Relaxed crystal structures

K3AsO3 (P213), relaxed in r2SCAN:
{"group": "P2_13", "cell": {"a": 8.156}, "sites": [["K", "4a", 0.778, 0.778, 0.778], ["K", "4a", 0.5368, 0.5368, 0.5368], ["K", "4a", 0.031, 0.031, 0.031], ["As", "4a", 0.2571, 0.2571, 0.2571], ["O", "12b", 0.0455, 0.2551, 0.3034]]}

K4HfO4 (C2/c), relaxed in r2SCAN:
{"group": "C2/c", "cell": {"a": 11.838, "b": 6.281, "c": 10.633, "beta": 116.89}, "sites": [["K", "8f", 0.125, 0.124, 0.4546], ["K", "8f", 0.1732, 0.3022, 0.148], ["Hf", "4e", 0, 0.6965, 0.25], ["O", "8f", 0.0864, 0.1109, 0.6768], ["O", "8f", 0.1323, 0.4757, 0.8964]]}

K3AsO4 (Pnma), relaxed in r2SCAN:
{"group": "Pnma", "cell": {"a": 11.429, "b": 8.245, "c": 6.133}, "sites": [["K", "8d", 0.3539, 0.0077, 0.2987], ["K", "4c", 0.4321, 0.25, 0.8621], ["As", "4c", 0.1134, 0.25, 0.2168], ["O", "8d", 0.1104, 0.0812, 0.3742], ["O", "4c", 0.9963, 0.25, 0.0451], ["O", "4c", 0.2365, 0.25, 1.0616]]}

K2HfAs6O12 (P21/c), relaxed in r2SCAN:
{"group": "P2_1/n", "cell": {"a": 6.53, "b": 11.922, "c": 10.498, "beta": 89.9}, "sites": [["K", "4e", 0.5003, 0.8597, 0.1014], ["Hf", "2a", 0, 0, 0], ["As", "4e", 0.2873, 0.1472, 0.2252], ["As", "4e", 0.8056, 0.1005, 0.287], ["As", "4e", 0.9356, 0.2837, 0.0702], ["O", "4e", 0.2575, 0.0481, 0.1033], ["O", "4e", 0.8159, 0.0062, 0.1613], ["O", "4e", 0.9271, 0.1677, 0.9704], ["O", "4e", 0.7806, 0.2329, 0.2018], ["O", "4e", 0.0735, 0.1173, 0.3284], ["O", "4e", 0.1858, 0.269, 0.1445]]}
